Relaxed surfaces of Ra3Ga2O5Br2 (I4/mmm)

Miller indices refer to the conventional cell with roughly a = 4.1 Å, c = 27.5 Å. A slab's termination, or an adsorbate's site, needn't be the most stable one. Unless it was free, the lattice is the bulk crystal's, which may come from another functional.

A (001) slab (2 Br, 2 Ga, 5 O and 3 Ra atoms), relaxed in r2SCAN+rVV10:
12
Lattice="4.0666 0 0 0 4.0666 0 0 0 27.2457" pbc="T T F"
Br 0 0 7.915
Ra 2.033 2.033 9.542
O 2.033 0 11.433
O 0 2.033 11.433
Ga 0 0 11.751
O 0 0 13.623
Ra 2.033 2.033 13.623
Ga 0 0 15.495
O 2.033 0 15.813
O 0 2.033 15.813
Ra 2.033 2.033 17.703
Br 0 0 19.33

A (001) slab (4 Br, 4 Ga, 10 O and 6 Ra atoms), relaxed in r2SCAN+rVV10 with the first 14 atoms held:
24
Lattice="4.0666 0 0 0 4.0666 0 0 0 41.0287" pbc="T T F"
O 0 0 13.623
Ra 2.033 2.033 13.623
Ga 0 0 15.495
O 2.033 0 15.812
O 0 2.033 15.812
Ra 2.033 2.033 17.7
Br 0 0 19.286
Br 2.033 2.033 21.743
Ra 0 0 23.329
O 2.033 0 25.217
O 0 2.033 25.217
Ga 2.033 2.033 25.534
Ra 0 0 27.406
O 2.033 2.033 27.406
Br 0 0 7.915
Ra 2.033 2.033 9.542
O 2.033 0 11.433
O 0 2.033 11.433
Ga 0 0 11.751
Ga 2.033 2.033 29.278
O 2.033 0 29.596
O 0 2.033 29.596
Ra 0 0 31.487
Br 2.033 2.033 33.114
